Relaxed point defects in BaInBiS4 (Pnma)

Each is one defect in a periodic cell, named by the atoms that it adds and removes. Nearby atoms may have rearranged, and its site needn't be the most stable one. Unless it was free, the lattice is the bulk crystal's, which may come from another functional.

Bi in place of one S atom (Ba12Bi13In12S47, charge -1), loosely relaxed in r2SCAN+rVV10:
84
Lattice="0 -12.0858 0 -12.1556 0 0 0 0 -14.4149" pbc="T T T"
S -4.502 -11.081 -14.184
S -4.619 -7.039 -14.131
S -4.621 -3.037 -14.132
S -1.17 -6.905 -13.315
S -1.169 -3.164 -13.312
S -1.045 -11.076 -13.243
In -6.743 -11.091 -13.116
In -6.976 -7.054 -13.017
In -6.976 -3.028 -13.015
Bi -11.283 -9.019 -12.795
Bi -11.374 -5.036 -12.805
Bi -11.283 -1.048 -12.796
Ba -3.094 -9.038 -12.108
S -9.445 -7.05 -12.06
Ba -3.24 -5.033 -12.071
S -9.445 -3.017 -12.064
Ba -3.092 -1.024 -12.108
Bi -9.338 -11.075 -12.03
S -6.266 -9.02 -11.409
S -6.41 -5.042 -11.397
S -6.262 -1.06 -11.409
S -0.282 -9.058 -10.185
S -0.297 -5.039 -10.213
S -0.28 -1.019 -10.184
S -3.36 -11.08 -9.581
Ba -9.233 -5.03 -9.564
S -3.354 -7.061 -9.544
S -3.357 -3.009 -9.548
Ba -9.246 -8.998 -9.37
Ba -9.241 -1.072 -9.371
Bi -5.202 -9.067 -8.859
Bi -5.201 -1.011 -8.858
Bi -5.206 -5.039 -8.824
In -0.881 -11.081 -8.616
In -0.893 -7.054 -8.611
In -0.893 -3.02 -8.612
S -7.114 -11.08 -8.373
S -7.094 -7.025 -8.376
S -7.093 -3.051 -8.374
S -10.702 -11.079 -7.456
S -10.708 -7.015 -7.472
S -10.708 -3.057 -7.469
S -1.464 -9.071 -6.881
S -1.484 -5.034 -6.903
S -1.465 -1.002 -6.882
S -5.045 -5.036 -6.067
S -5.052 -9.064 -6.044
S -5.051 -1.007 -6.045
In -11.288 -5.035 -5.761
In -11.284 -9.062 -5.742
In -11.284 -1.006 -5.741
Bi -6.94 -11.078 -5.595
Bi -6.945 -7.047 -5.595
Bi -6.945 -3.022 -5.593
Ba -2.941 -11.082 -4.875
Ba -2.939 -7.055 -4.897
Ba -2.94 -3.025 -4.896
S -8.794 -9.065 -4.841
S -8.787 -5.037 -4.842
S -8.794 -1.009 -4.839
S -11.876 -11.075 -4.154
S -11.879 -7.04 -4.183
S -11.88 -3.027 -4.183
S -5.784 -7.011 -3.061
S -5.783 -3.062 -3.061
S -5.793 -11.078 -3.034
S -2.707 -9.061 -2.376
S -2.734 -5.039 -2.398
S -2.705 -1.017 -2.378
Ba -9.014 -11.083 -2.271
Ba -9.025 -7.051 -2.329
Ba -9.026 -3.033 -2.329
Bi -0.861 -11.078 -1.562
Bi -0.896 -7.023 -1.588
Bi -0.896 -3.05 -1.588
In -5.161 -9.021 -1.487
In -5.158 -1.054 -1.491
In -5.19 -5.039 -1.406
S -11.134 -9.049 -1.153
S -11.129 -5.038 -1.166
S -11.134 -1.026 -1.152
S -7.466 -9.015 -0.392
S -7.464 -1.062 -0.394
S -7.555 -5.037 -0.322

Bi in place of one Ba atom (Ba11Bi13In12S48, charge +1), relaxed in r2SCAN+rVV10:
84
Lattice="0 -12.0858 0 -12.1556 0 0 0 0 -14.4149" pbc="T T T"
S -4.576 -7.074 -14.161
S -4.587 -11.078 -14.144
S -4.594 -3.02 -14.144
S -1.029 -7.044 -13.263
S -1.034 -3.024 -13.27
S -1.046 -11.079 -13.198
In -6.94 -11.082 -12.997
In -6.935 -7.07 -13.013
In -6.947 -3.02 -13.007
Bi -11.266 -5.043 -12.871
Bi -11.286 -9.049 -12.797
Bi -11.281 -1.024 -12.801
S -9.443 -11.076 -12.083
Ba -3.158 -9.049 -12.073
S -9.439 -7.049 -12.076
Ba -3.145 -5.033 -12.109
S -9.435 -3.022 -12.077
Ba -3.159 -1.015 -12.083
S -6.35 -9.069 -11.389
S -6.349 -5.049 -11.41
S -6.353 -1.008 -11.395
S -0.246 -4.992 -10.297
S -0.312 -9.046 -10.162
S -0.304 -1.012 -10.183
S -3.358 -11.078 -9.55
Ba -9.205 -9.069 -9.548
S -3.343 -7.045 -9.528
Ba -9.206 -5.032 -9.547
S -3.354 -3.022 -9.537
Ba -9.203 -0.994 -9.548
Bi -5.203 -9.1 -8.775
In -0.875 -6.924 -8.754
Bi -5.223 -5.04 -8.82
Bi -5.207 -0.989 -8.786
In -0.899 -3.056 -8.679
In -0.887 -11.085 -8.627
S -7.101 -11.075 -8.36
S -7.117 -7.06 -8.359
S -7.115 -3.018 -8.366
S -10.697 -11.074 -7.482
S -10.769 -7.069 -7.528
S -10.745 -3.004 -7.525
S -1.467 -5.025 -6.933
S -1.506 -0.876 -6.788
S -1.523 -9.232 -6.733
S -4.982 -9.143 -6.006
S -5.083 -5.028 -6.046
S -5.012 -0.955 -6.021
In -11.228 -9.044 -5.804
In -11.282 -5.036 -5.778
In -11.237 -1.039 -5.807
Bi -6.939 -7.073 -5.588
Bi -6.943 -2.99 -5.589
Bi -6.873 -11.082 -5.541
Bi -2.46 -11.031 -4.965
Ba -2.965 -7.043 -4.913
S -8.789 -5.048 -4.887
Ba -2.966 -2.993 -4.897
S -8.823 -9.086 -4.814
S -8.836 -0.986 -4.808
S -12.045 -11.095 -4.177
S -11.887 -7.061 -4.195
S -11.89 -3.018 -4.197
S -5.867 -11.093 -2.989
S -5.793 -7.061 -3.026
S -5.802 -3.023 -3.022
S -2.713 -9.182 -2.569
S -2.714 -0.952 -2.46
S -2.719 -5.037 -2.387
Ba -9.004 -11.088 -2.252
Ba -9.013 -7.063 -2.318
Ba -9.023 -3.041 -2.321
Bi -0.897 -7.071 -1.645
Bi -0.915 -3.013 -1.637
Bi -0.93 -11.1 -1.52
In -5.189 -9.092 -1.461
In -5.189 -5.043 -1.425
In -5.189 -1.004 -1.439
S -11.182 -5.067 -1.226
S -11.147 -9.072 -1.135
S -11.143 -1.011 -1.141
S -7.527 -9.06 -0.295
S -7.535 -5.046 -0.298
S -7.531 -1.024 -0.291

In in place of one S atom (Ba12Bi12In13S47, charge +1), relaxed in r2SCAN+rVV10:
84
Lattice="0 -12.0858 0 -12.1556 0 0 0 0 -14.4149" pbc="T T T"
S -4.706 -7.073 -14.125
S -4.704 -2.993 -14.123
S -4.598 -11.077 -14.036
In -8.814 -11.088 -13.307
S -1.041 -11.074 -13.294
S -0.989 -7.022 -13.282
S -0.999 -3.056 -13.285
In -7.048 -7.008 -13.036
In -7.045 -3.07 -13.031
Bi -11.326 -9.105 -12.911
Bi -11.331 -0.956 -12.913
Bi -11.249 -5.029 -12.814
In -6.389 -11.074 -12.233
Ba -3.057 -9.007 -12.084
Ba -3.18 -5.031 -12.129
Ba -3.057 -1.056 -12.088
S -9.443 -7.106 -12.028
S -9.438 -2.957 -12.026
S -6.382 -5.041 -11.406
S -6.145 -8.809 -11.222
S -6.14 -1.259 -11.222
S -0.207 -9.088 -10.265
S -0.248 -5.035 -10.271
S -0.212 -0.985 -10.264
S -3.349 -11.077 -9.631
S -3.301 -7.016 -9.564
S -3.303 -3.054 -9.566
Ba -9.171 -9.047 -9.498
Ba -9.191 -5.032 -9.529
Ba -9.178 -1.021 -9.494
Bi -5.204 -5.037 -8.822
In -0.88 -11.08 -8.67
Bi -5.079 -9.021 -8.716
In -0.849 -7.047 -8.656
In -0.853 -3.023 -8.656
Bi -5.08 -1.053 -8.719
S -7.029 -11.08 -8.413
S -7.073 -7.056 -8.34
S -7.071 -3.016 -8.34
S -10.692 -11.078 -7.529
S -10.679 -7.064 -7.533
S -10.681 -3.007 -7.531
S -1.489 -9.072 -6.961
S -1.491 -0.999 -6.959
S -1.454 -5.035 -6.935
S -5.051 -5.035 -6.051
S -5.081 -9.066 -5.94
S -5.084 -1.003 -5.938
In -11.312 -9.061 -5.826
In -11.299 -5.035 -5.809
In -11.315 -1.008 -5.824
Bi -6.978 -11.077 -5.63
Bi -6.968 -7.039 -5.571
Bi -6.967 -3.03 -5.569
Ba -2.969 -11.082 -4.89
S -8.834 -9.052 -4.924
Ba -2.953 -7.055 -4.901
S -8.835 -5.037 -4.897
Ba -2.954 -3.023 -4.899
S -8.834 -1.021 -4.926
S -11.937 -11.076 -4.226
S -11.919 -7.051 -4.216
S -11.92 -3.017 -4.216
S -5.875 -11.078 -2.975
S -5.877 -7.064 -2.989
S -5.87 -3.009 -2.989
Ba -9.12 -11.085 -2.496
Ba -9.095 -7.042 -2.38
S -2.798 -5.042 -2.383
Ba -9.094 -3.038 -2.382
S -2.79 -1.002 -2.352
S -2.79 -9.074 -2.35
Bi -0.962 -11.078 -1.68
Bi -0.927 -7.039 -1.656
Bi -0.932 -3.034 -1.654
In -5.285 -9.093 -1.387
In -5.258 -5.037 -1.444
In -5.282 -0.979 -1.384
S -11.206 -9.051 -1.225
S -11.188 -5.036 -1.201
S -11.21 -1.028 -1.223
S -7.72 -9.059 -0.337
S -7.622 -5.038 -0.316
S -7.719 -1.018 -0.333

In in place of one S atom (Ba12Bi12In13S47, charge +3), loosely relaxed in r2SCAN+rVV10:
84
Lattice="0 -12.0858 0 -12.1556 0 0 0 0 -14.4149" pbc="T T T"
S -4.619 -11.081 -14.127
S -4.62 -7.033 -14.121
S -4.621 -3.041 -14.121
S -1.037 -11.079 -13.297
S -1.039 -7.058 -13.207
S -1.037 -3.015 -13.204
In -6.962 -11.082 -13.048
In -6.968 -7.039 -13.027
In -6.968 -3.036 -13.025
Bi -11.276 -9.077 -12.857
Bi -11.279 -1 -12.856
Bi -11.281 -5.037 -12.819
S -9.43 -11.079 -12.129
Ba -3.167 -9.065 -12.145
S -9.448 -7.039 -12.124
Ba -3.164 -5.032 -12.082
S -9.449 -3.029 -12.123
Ba -3.166 -1.002 -12.146
S -6.372 -9.065 -11.415
S -6.382 -5.039 -11.398
S -6.372 -1.012 -11.412
S -0.232 -9.129 -10.189
S -0.319 -5.043 -10.223
S -0.231 -0.948 -10.191
S -3.479 -11.081 -9.65
Ba -9.19 -9.006 -9.685
Ba -9.19 -1.064 -9.682
S -3.392 -7.116 -9.56
Ba -9.253 -5.031 -9.564
S -3.392 -2.955 -9.56
Bi -5.269 -9.032 -8.882
Bi -5.231 -5.036 -8.863
Bi -5.272 -1.045 -8.879
In -1.12 -11.082 -8.76
In -0.904 -7.054 -8.656
In -0.903 -3.025 -8.657
S -7.12 -7.021 -8.376
S -7.121 -3.054 -8.377
S -7.293 -11.081 -8.259
S -10.713 -7.082 -7.506
S -10.714 -2.994 -7.508
S -1.422 -9.142 -6.937
S -1.487 -5.038 -6.926
S -1.421 -0.938 -6.937
In -9.697 -11.073 -6.768
S -4.969 -9.058 -6.073
S -4.97 -1.014 -6.068
S -5.097 -5.035 -6.049
In -11.262 -5.037 -5.889
In -11.453 -8.801 -5.602
Bi -6.946 -7.028 -5.609
Bi -6.945 -3.043 -5.612
In -11.454 -1.278 -5.599
Bi -6.591 -11.079 -5.461
S -8.86 -9.172 -5.004
S -8.863 -0.902 -5.022
S -8.79 -5.039 -4.896
Ba -2.867 -11.084 -4.833
Ba -2.954 -7.03 -4.846
Ba -2.955 -3.053 -4.845
S -11.811 -11.082 -4.274
S -11.914 -6.903 -4.117
S -11.915 -3.171 -4.111
S -5.73 -11.08 -2.958
S -5.809 -7.06 -3.042
S -5.811 -3.014 -3.042
Ba -8.991 -11.086 -2.322
S -2.705 -9.059 -2.329
Ba -9.017 -7.053 -2.328
S -2.743 -5.039 -2.313
Ba -9.02 -3.033 -2.328
S -2.705 -1.023 -2.331
Bi -0.864 -11.082 -1.591
Bi -0.929 -7.038 -1.513
Bi -0.929 -3.036 -1.511
In -5.171 -9.021 -1.386
In -5.224 -5.037 -1.441
In -5.172 -1.054 -1.387
S -11.127 -9.062 -1.185
S -11.126 -1.017 -1.185
S -11.134 -5.04 -1.137
S -7.533 -9.058 -0.32
S -7.552 -5.037 -0.322
S -7.533 -1.023 -0.319

In in place of one S atom (Ba12Bi12In13S47, charge +5), relaxed in r2SCAN+rVV10:
84
Lattice="0 -12.0858 0 -12.1556 0 0 0 0 -14.4149" pbc="T T T"
S -4.507 -6.96 -13.986
S -4.621 -3.076 -13.969
S -4.531 -10.946 -13.9
S -1.004 -11.072 -13.262
S -1 -2.989 -13.27
S -0.966 -7.024 -13.225
In -6.971 -7.036 -13.032
Bi -11.277 -0.98 -12.873
Bi -11.264 -9.044 -12.817
Bi -11.278 -5.023 -12.818
In -6.858 -10.823 -12.748
In -6.894 -3.249 -12.741
S -9.319 -11.091 -12.188
S -9.342 -2.964 -12.186
S -9.419 -7.041 -12.13
Ba -3.016 -5.013 -11.973
Ba -3.002 -9.008 -11.949
Ba -2.969 -0.987 -11.915
S -6.254 -1.006 -11.422
S -6.251 -8.886 -11.298
S -6.305 -5.194 -11.339
S -0.224 -9.086 -10.219
S -0.23 -4.995 -10.223
S -0.22 -0.991 -10.205
Ba -9.242 -9.022 -9.584
Ba -9.225 -5.046 -9.551
Ba -9.241 -1.017 -9.602
S -3.367 -11.076 -9.503
S -3.301 -7.042 -9.474
S -3.353 -3.01 -9.494
Bi -5.161 -1.04 -8.906
Bi -5.17 -5.083 -8.805
S -7.073 -11.049 -8.705
Bi -5.13 -9.017 -8.745
In -0.815 -11.082 -8.634
In -0.816 -7.028 -8.624
In -0.806 -3.004 -8.606
S -7.084 -3.04 -8.536
S -7.122 -7.072 -8.31
S -10.684 -7.043 -7.482
S -10.534 -11.105 -7.377
S -10.619 -2.981 -7.419
S -1.461 -9.073 -6.976
S -1.511 -0.992 -6.971
S -1.489 -5.011 -6.942
Bi -7.418 -10.967 -6.122
S -5.093 -5.067 -6.11
S -5.271 -9.241 -5.911
In -11.33 -9.017 -5.783
In -11.358 -5.034 -5.792
Bi -7.19 -3.342 -5.838
In -11.381 -1.007 -5.789
S -5.279 -0.788 -5.771
Bi -6.989 -7.109 -5.582
Ba -2.86 -11.042 -5.042
Ba -3.001 -3.027 -4.991
Ba -2.998 -7.081 -4.934
S -8.873 -8.977 -4.833
S -8.91 -5.122 -4.845
S -8.7 -1.042 -4.672
S -11.914 -11.078 -4.19
S -11.971 -7.036 -4.164
S -11.913 -2.988 -4.183
In -6.356 -1.115 -3.576
S -5.909 -3.479 -3.311
S -5.795 -7.095 -2.979
S -2.885 -0.957 -2.486
Ba -9.231 -10.94 -2.388
S -2.841 -9.168 -2.412
S -2.771 -4.986 -2.405
Ba -9.071 -3.083 -2.271
Ba -9.026 -7.035 -2.247
Bi -0.898 -11.053 -1.609
Bi -0.974 -7.019 -1.628
Bi -0.89 -3.031 -1.645
In -5.15 -5.135 -1.379
S -7.008 -0.605 -1.285
S -11.242 -9.012 -1.179
In -5.032 -8.798 -1.201
S -11.245 -5.046 -1.208
S -11.114 -0.998 -1.18
In -4.617 -0.961 -0.774
S -7.407 -9.101 -0.318
S -7.479 -5.008 -0.283

In in place of one S atom (Ba12Bi12In13S47, charge -1), loosely relaxed in r2SCAN+rVV10:
84
Lattice="0 -12.0858 0 -12.1556 0 0 0 0 -14.4149" pbc="T T T"
S -4.608 -7.052 -14.146
S -4.607 -3.022 -14.136
S -4.584 -11.078 -13.918
S -1.021 -11.076 -13.254
S -1.028 -7.058 -13.263
S -1.025 -3.008 -13.26
In -6.977 -7.066 -12.987
In -6.981 -3.012 -12.976
In -6.943 -11.081 -12.94
Bi -11.279 -9.063 -12.813
Bi -11.284 -5.033 -12.837
Bi -11.274 -1.004 -12.815
Ba -3.126 -9.049 -12.052
Ba -3.108 -5.031 -12.104
Ba -3.122 -1.011 -12.053
S -9.441 -11.073 -12.022
S -9.454 -7.029 -12.041
S -9.457 -3.04 -12.028
S -6.348 -9.007 -11.374
S -6.322 -5.041 -11.412
S -6.343 -1.07 -11.367
S -0.233 -9.056 -10.238
S -0.245 -5.041 -10.245
S -0.233 -1.017 -10.237
S -3.33 -7.02 -9.565
S -3.331 -3.046 -9.57
S -3.312 -11.078 -9.532
Ba -9.178 -9.054 -9.546
Ba -9.181 -5.034 -9.534
Ba -9.178 -1.007 -9.542
Bi -5.201 -9.083 -8.781
Bi -5.198 -5.037 -8.849
Bi -5.201 -0.989 -8.773
In -0.822 -11.08 -8.685
In -0.864 -7.022 -8.655
In -0.868 -3.053 -8.66
S -7.01 -11.079 -8.602
S -7.084 -7.061 -8.365
S -7.088 -3.012 -8.36
S -10.648 -11.076 -7.495
S -10.672 -7.031 -7.522
S -10.679 -3.04 -7.522
S -1.43 -9.037 -6.958
S -1.432 -1.036 -6.958
S -1.456 -5.036 -6.919
S -5.073 -5.037 -6.069
S -5.122 -9.145 -5.97
S -5.121 -0.92 -5.958
In -11.261 -9.029 -5.8
In -11.264 -5.035 -5.796
In -11.264 -1.038 -5.8
Bi -7.255 -11.077 -5.571
Bi -6.959 -7.036 -5.554
Bi -6.96 -3.036 -5.554
Ba -2.788 -11.08 -5.096
Ba -2.979 -7.06 -4.922
Ba -2.981 -3.018 -4.92
S -8.813 -5.035 -4.827
S -8.881 -9.005 -4.739
S -8.886 -1.072 -4.744
S -11.866 -11.073 -4.21
S -11.899 -7.029 -4.206
S -11.906 -3.036 -4.205
S -5.852 -6.949 -3.054
S -5.842 -3.123 -3.053
In -5.796 -11.091 -3.043
S -2.603 -9.073 -2.471
S -2.618 -0.989 -2.476
S -2.734 -5.041 -2.418
Ba -9.175 -11.085 -2.275
Ba -8.996 -7.035 -2.253
Ba -8.992 -3.041 -2.254
Bi -0.906 -11.078 -1.661
Bi -0.867 -7.057 -1.665
Bi -0.877 -3.007 -1.664
In -5.203 -5.037 -1.455
In -5.173 -8.989 -1.365
In -5.191 -1.092 -1.345
S -11.141 -9.027 -1.171
S -11.118 -5.029 -1.174
S -11.145 -1.051 -1.167
S -7.532 -5.035 -0.258
S -7.624 -9.081 -0.231
S -7.645 -1.002 -0.208

In in place of one S atom (Ba12Bi12In13S47, charge -3), loosely relaxed in r2SCAN+rVV10:
84
Lattice="0 -12.0858 0 -12.1556 0 0 0 0 -14.4149" pbc="T T T"
S -4.552 -11.082 -14.085
S -4.583 -7.075 -14.145
S -4.591 -2.998 -14.148
S -1.022 -7.058 -13.281
S -1.024 -3.013 -13.283
S -0.952 -11.078 -13.056
In -6.898 -11.083 -12.95
In -6.903 -7.07 -12.997
In -6.907 -3.007 -12.994
Bi -11.275 -9.07 -12.8
Bi -11.283 -5.038 -12.789
Bi -11.276 -1.005 -12.8
Ba -3.125 -5.032 -12.157
Ba -3.094 -9.063 -12.057
S -9.397 -7.018 -12.092
S -9.397 -3.052 -12.089
Ba -3.095 -1.005 -12.062
S -9.398 -11.076 -12.044
S -6.299 -9.043 -11.4
S -6.305 -5.041 -11.42
S -6.299 -1.038 -11.399
S -0.214 -8.927 -10.285
S -0.259 -5.041 -10.273
S -0.212 -1.145 -10.284
S -3.334 -6.974 -9.654
S -3.332 -3.097 -9.659
S -3.232 -11.083 -9.576
Ba -9.149 -9.021 -9.591
Ba -9.157 -5.035 -9.557
Ba -9.148 -1.049 -9.591
Bi -5.198 -5.04 -8.824
In -0.66 -11.077 -8.67
Bi -5.055 -9.055 -8.738
Bi -5.057 -1.025 -8.737
S -6.927 -11.082 -8.63
In -0.874 -7.019 -8.624
In -0.879 -3.053 -8.629
S -7.061 -7.083 -8.393
S -7.065 -2.997 -8.392
S -10.651 -6.948 -7.563
S -10.661 -3.126 -7.571
In -10.378 -11.081 -7.069
S -1.662 -8.966 -7.003
S -1.661 -1.115 -7.002
S -1.475 -5.036 -6.933
S -5.042 -5.036 -6.061
S -5.172 -9.067 -6.033
S -5.175 -1.005 -6.036
Bi -7.551 -11.083 -5.916
In -11.213 -5.037 -5.872
In -11.428 -8.944 -5.726
In -11.436 -1.128 -5.725
Bi -6.967 -7.073 -5.528
Bi -6.967 -2.998 -5.53
Ba -3.042 -11.089 -4.983
Ba -2.984 -7.047 -4.935
Ba -2.991 -3.029 -4.936
S -8.832 -5.036 -4.729
S -8.684 -8.953 -4.562
S -8.684 -1.124 -4.564
S -11.935 -6.975 -4.201
S -11.929 -3.099 -4.2
S -12.141 -11.081 -4.001
S -5.819 -11.07 -3.025
S -5.811 -7.027 -3.006
S -5.812 -3.046 -3.008
S -2.766 -9.047 -2.432
S -2.723 -5.039 -2.381
S -2.771 -1.038 -2.434
Ba -9.034 -11.091 -2.29
Ba -9.03 -7.033 -2.21
Ba -9.034 -3.049 -2.216
Bi -1.025 -11.089 -1.636
Bi -0.894 -7.077 -1.64
Bi -0.901 -3 -1.639
In -5.216 -9.129 -1.47
In -5.222 -0.937 -1.476
In -5.159 -5.037 -1.424
S -11.186 -9.081 -1.182
S -11.176 -5.038 -1.165
S -11.187 -1.001 -1.175
S -7.531 -9.084 -0.275
S -7.493 -5.036 -0.283
S -7.53 -0.993 -0.277

In in place of one S atom (Ba12Bi12In13S47, charge +2, atomic moments summing to 0.6 μB), loosely relaxed in r2SCAN+rVV10:
84
Lattice="0 -12.0858 0 -12.1556 0 0 0 0 -14.4149" pbc="T T T"
S -4.609 -11.08 -14.117
S -4.621 -7.034 -14.12
S -4.618 -3.042 -14.122
S -1.035 -11.079 -13.26
S -1.039 -7.061 -13.213
S -1.036 -3.019 -13.237
In -6.957 -11.081 -13.039
In -6.971 -7.044 -13.019
In -6.965 -3.039 -13.023
Bi -11.29 -0.998 -12.857
Bi -11.281 -9.085 -12.832
Bi -11.282 -5.041 -12.826
S -9.428 -11.082 -12.114
Ba -3.17 -9.058 -12.14
S -9.449 -7.051 -12.112
Ba -3.158 -5.04 -12.092
S -9.447 -3.038 -12.126
Ba -3.164 -1.013 -12.144
S -6.378 -9.068 -11.414
S -6.37 -5.043 -11.404
S -6.372 -1.018 -11.412
S -0.231 -9.149 -10.165
S -0.328 -5.077 -10.245
S -0.232 -0.958 -10.191
S -3.491 -11.072 -9.681
Ba -9.197 -1.083 -9.672
Ba -9.19 -9.032 -9.631
S -3.391 -7.125 -9.555
Ba -9.239 -5.057 -9.578
S -3.396 -2.991 -9.6
Bi -5.268 -9.032 -8.854
Bi -5.275 -1.04 -8.862
In -1.156 -11.106 -8.753
Bi -5.221 -5.037 -8.848
In -0.917 -3.055 -8.685
In -0.892 -7.071 -8.64
S -7.119 -7.03 -8.375
S -7.116 -3.056 -8.381
S -7.289 -11.133 -8.25
S -10.716 -3.081 -7.584
S -10.704 -7.068 -7.496
S -1.576 -0.974 -7.007
S -1.413 -9.144 -6.928
S -1.486 -5.046 -6.934
In -9.808 -11.142 -6.731
S -4.956 -9.018 -6.083
S -5.075 -5.05 -6.051
S -4.978 -1.018 -6.063
In -11.248 -5.012 -5.889
In -11.484 -1.196 -5.776
In -11.428 -8.805 -5.582
Bi -6.934 -7.035 -5.599
Bi -6.933 -3.016 -5.589
Bi -6.637 -11.098 -5.444
S -8.843 -9.17 -4.934
Ba -2.941 -7.026 -4.859
S -8.786 -5.026 -4.877
Ba -2.947 -3.053 -4.866
S -8.682 -0.88 -4.909
Ba -2.883 -11.076 -4.849
S -11.874 -11.011 -4.194
S -11.9 -3.073 -4.182
S -11.911 -6.882 -4.121
S -5.803 -7.056 -3.037
S -5.799 -3.018 -3.034
S -5.724 -11.072 -2.946
Ba -8.998 -11.077 -2.299
S -2.711 -9.041 -2.333
Ba -9.015 -7.044 -2.331
S -2.734 -5.03 -2.321
Ba -9.02 -3.013 -2.342
S -2.706 -1.015 -2.347
Bi -0.868 -11.048 -1.605
Bi -0.904 -3.016 -1.564
Bi -0.919 -7.027 -1.525
In -5.17 -9.023 -1.385
In -5.212 -5.037 -1.439
In -5.168 -1.046 -1.39
S -11.125 -9.047 -1.158
S -11.129 -1 -1.182
S -11.127 -5.032 -1.149
S -7.532 -9.055 -0.318
S -7.545 -5.035 -0.324
S -7.529 -1.019 -0.316

In in place of one S atom (Ba12Bi12In13S47, charge +4, atomic moments summing to 0.6 μB), loosely relaxed in r2SCAN+rVV10:
84
Lattice="0 -12.0858 0 -12.1556 0 0 0 0 -14.4149" pbc="T T T"
S -4.505 -10.963 -13.997
S -4.542 -6.972 -14.013
S -4.576 -3.113 -13.966
S -1.02 -11.082 -13.256
S -1.022 -3.008 -13.269
S -0.998 -7.034 -13.247
In -6.915 -10.988 -12.979
In -6.964 -7.064 -12.988
Bi -11.288 -0.99 -12.851
Bi -11.283 -9.056 -12.815
Bi -11.287 -5.024 -12.813
In -6.909 -3.209 -12.8
S -9.372 -11.089 -12.193
S -9.38 -2.995 -12.167
S -9.426 -7.051 -12.137
Ba -3.04 -9.028 -11.968
Ba -3.033 -5.032 -11.954
Ba -3.015 -0.993 -11.917
S -6.323 -1.017 -11.496
S -6.314 -9.032 -11.382
S -6.316 -5.157 -11.338
S -0.237 -9.079 -10.225
S -0.231 -5.016 -10.22
S -0.236 -1.004 -10.217
Ba -9.239 -9.035 -9.587
Ba -9.218 -5.046 -9.558
Ba -9.239 -1.018 -9.602
S -3.361 -11.078 -9.477
S -3.321 -7.05 -9.475
S -3.356 -3.01 -9.471
Bi -5.159 -9.017 -8.826
Bi -5.187 -5.064 -8.793
Bi -5.183 -1.04 -8.835
S -7.112 -11.064 -8.574
In -0.818 -11.084 -8.628
In -0.82 -7.041 -8.619
In -0.811 -3.015 -8.609
S -7.089 -3.034 -8.508
S -7.121 -7.062 -8.33
S -10.67 -7.043 -7.488
S -10.62 -11.105 -7.434
S -10.623 -2.992 -7.439
S -1.448 -9.059 -6.952
S -1.456 -5.023 -6.936
S -1.467 -1.017 -6.949
S -5.091 -5.048 -6.067
Bi -7.189 -10.941 -5.964
S -5.152 -9.14 -5.997
S -5.184 -0.943 -5.987
In -11.306 -9.036 -5.795
In -11.312 -5.037 -5.787
Bi -7.099 -3.215 -5.772
In -11.333 -1.008 -5.778
Bi -6.992 -7.051 -5.599
Ba -2.886 -11.073 -5.065
Ba -2.971 -3.034 -4.976
S -8.841 -9.014 -4.858
Ba -2.964 -7.056 -4.94
S -8.848 -5.083 -4.834
S -8.689 -1.024 -4.677
S -11.925 -11.079 -4.19
S -11.926 -7.041 -4.172
S -11.899 -2.998 -4.183
In -6.304 -0.764 -3.458
S -5.874 -3.195 -3.23
S -5.791 -7.048 -2.989
S -2.826 -9.143 -2.453
S -2.888 -0.961 -2.463
Ba -9.211 -10.96 -2.361
S -2.775 -4.994 -2.402
Ba -9.035 -7.032 -2.28
Ba -9.078 -3.089 -2.271
Bi -0.916 -11.062 -1.612
Bi -0.958 -7.028 -1.633
Bi -0.889 -3.034 -1.632
In -5.162 -5.085 -1.392
S -11.234 -9.023 -1.181
In -5.023 -8.809 -1.245
S -11.239 -5.043 -1.198
S -11.14 -0.996 -1.181
S -7.212 -0.801 -0.856
In -4.712 -1.024 -0.807
S -7.407 -9.092 -0.385
S -7.484 -5.013 -0.286
